Relaxed surfaces of CO2 (R-3c)

Miller indices refer to the conventional cell with roughly a = 9.8 Å, c = 12.2 Å. A slab's termination, or an adsorbate's site, needn't be the most stable one. Unless it was free, the lattice is the bulk crystal's, which may come from another functional.

A (21-31) slab (32 C and 64 O atoms), relaxed in r2SCAN+rVV10 with the first 61 atoms held:
96
Lattice="6.8616 0 0 0.1358 15.3827 0 0 0 28.7682" pbc="T T F"
O 2.847 6.825 11.101
O 2.477 14.48 11.059
O 5.907 14.462 11.112
O 6.221 6.427 11.284
C 1.738 0.039 11.37
C 5.169 0.021 11.425
C 3.508 3.858 11.407
C 3.521 7.721 11.398
C 3.535 11.585 11.388
O 0.821 9.016 11.511
O 1.135 0.98 11.683
O 4.566 0.963 11.736
O 4.196 8.618 11.694
C 0.059 6.195 12.181
O 2.836 11.236 12.246
O 2.807 3.509 12.264
O 6.323 11.446 12.631
O 6.238 3.339 12.779
C 0.136 12.342 12.928
O 0.759 5.963 13.077
O 0.81 13.239 13.225
O 4.19 5.793 13.591
O 4.297 13.449 13.609
C 0.077 3.106 13.675
O 2.431 8.339 14.12
O 2.802 0.684 14.161
O 5.862 8.321 14.173
O 6.176 0.286 14.344
C 3.49 5.444 14.449
C 1.829 9.281 14.431
C 3.476 1.58 14.458
C 5.259 9.263 14.485
C 3.598 13.099 14.467
O 0.776 2.875 14.572
O 1.226 10.222 14.743
O 4.15 2.477 14.755
O 4.657 10.205 14.796
C 0.014 0.054 15.241
O 2.791 5.095 15.307
O 2.898 12.751 15.325
O 6.278 5.305 15.691
O 6.329 12.58 15.839
C 0.091 6.201 15.988
O 0.85 15.205 16.137
O 0.765 7.098 16.285
O 4.252 7.308 16.669
C 0.167 12.348 16.735
O 4.281 15.035 16.652
O 2.386 2.198 17.18
O 5.817 2.18 17.233
O 2.892 9.926 17.222
O 6.267 9.528 17.405
C 1.783 3.14 17.491
C 5.214 3.122 17.546
C 3.553 6.958 17.527
C 3.567 10.822 17.518
C 3.58 14.686 17.509
O 0.866 12.117 17.632
O 1.181 4.081 17.804
O 4.241 11.719 17.815
O 4.611 4.064 17.857
O 6.259 8.085 6.346
C 0.09 8.982 6.598
O 0.797 9.872 6.832
O 4.17 10.159 7.438
O 2.36 5.24 7.941
O 5.75 5.237 8.02
C 1.763 6.168 8.298
C 3.485 9.909 8.339
C 5.172 6.179 8.369
O 1.166 7.106 8.639
O 4.59 7.124 8.711
O 2.792 9.657 9.238
O 6.292 2.186 9.426
O 6.359 9.573 9.687
C 0.074 3.082 9.784
O 0.736 3.97 10.136
O 4.203 4.192 10.541
O 4.225 11.933 10.525
C 0.157 9.292 10.598
C 0.089 9.312 18.318
O 2.862 6.613 18.395
O 2.887 14.362 18.378
O 6.249 6.449 18.855
O 0.767 9.101 19.235
C 0.07 6.088 19.723
O 4.287 8.921 19.812
O 6.326 2.937 20.292
O 2.876 3.471 20.254
C 3.547 4.366 20.566
O 0.743 5.729 20.596
C 3.544 8.499 20.604
O 4.228 5.247 20.892
C 0.033 2.975 21.308
O 2.814 8.086 21.402
O 0.586 3.005 22.325
